Relaxed surfaces of Sc5Si2Sb2 (Cmce)

Miller indices refer to the conventional cell with roughly a = 14.3 Å, b = 7.4 Å, c = 7.4 Å. A slab's termination, or an adsorbate's site, needn't be the most stable one. Unless it was free, the lattice is the bulk crystal's, which may come from another functional.

A (100) slab with O added as an adsorbate (OSb8Sc20Si8), relaxed in r2SCAN with the first 24 atoms held:
37
Lattice="7.3653 0 0 0 7.38 0 0 0 27.8968" pbc="T T F"
Sb 0 0 6.166
Sb 3.683 3.69 6.166
Sc 4.979 1.302 7.376
Sc 1.296 2.388 7.376
Sc 6.069 4.992 7.376
Sc 2.387 6.078 7.376
Si 2.76 0.92 9.127
Si 6.442 2.77 9.127
Si 0.923 4.61 9.127
Si 4.606 6.46 9.127
Sc 0 0 9.168
Sc 3.683 3.69 9.168
Sc 4.915 1.241 10.901
Sc 1.233 2.449 10.901
Sc 6.133 4.931 10.901
Sc 2.45 6.139 10.901
Sb 0 0 12.089
Sb 3.683 3.69 12.089
Sb 3.683 0 13.308
Sb 0 3.69 13.308
Sc 1.233 1.241 14.496
Sc 4.915 2.449 14.496
Sc 2.45 4.931 14.496
Sc 6.133 6.139 14.496
Si 4.645 4.643 16.125
Si 2.729 2.74 16.218
Si 6.402 0.931 16.275
Sc 7.35 3.688 16.294
Si 0.938 6.42 16.274
Sc 3.682 7.365 16.291
Sc 1.244 1.249 17.993
Sc 4.866 2.541 18.171
Sc 2.529 4.883 18.168
Sc 5.572 5.581 18.502
O 4.194 4.209 19.04
Sb 3.554 0.14 19.287
Sb 0.138 3.559 19.291

A (100) slab with O added as an adsorbate (OSb8Sc20Si8), relaxed in r2SCAN with the first 24 atoms held:
37
Lattice="7.3653 0 0 0 7.38 0 0 0 27.8968" pbc="T T F"
Sb 0 0 6.166
Sb 3.683 3.69 6.166
Sc 4.979 1.302 7.376
Sc 1.296 2.388 7.376
Sc 6.069 4.992 7.376
Sc 2.387 6.078 7.376
Si 2.76 0.92 9.127
Si 6.442 2.77 9.127
Si 0.923 4.61 9.127
Si 4.606 6.46 9.127
Sc 0 0 9.168
Sc 3.683 3.69 9.168
Sc 4.915 1.241 10.901
Sc 1.233 2.449 10.901
Sc 6.133 4.931 10.901
Sc 2.45 6.139 10.901
Sb 0 0 12.089
Sb 3.683 3.69 12.089
Sb 3.683 0 13.308
Sb 0 3.69 13.308
Sc 1.233 1.241 14.496
Sc 4.915 2.449 14.496
Sc 2.45 4.931 14.496
Sc 6.133 6.139 14.496
Si 6.422 0.941 16.182
Si 0.945 6.443 16.185
Sc 3.684 0.002 16.303
Si 2.754 2.765 16.3
Sc 0 3.689 16.3
Si 4.613 4.615 16.299
Sc 2.359 5.024 18.041
Sc 5.013 2.357 18.05
Sc 1.121 1.134 18.272
Sc 6.242 6.262 18.271
Sb 3.676 0.002 19.242
Sb 0.002 3.703 19.239
O 7.345 0.027 19.264
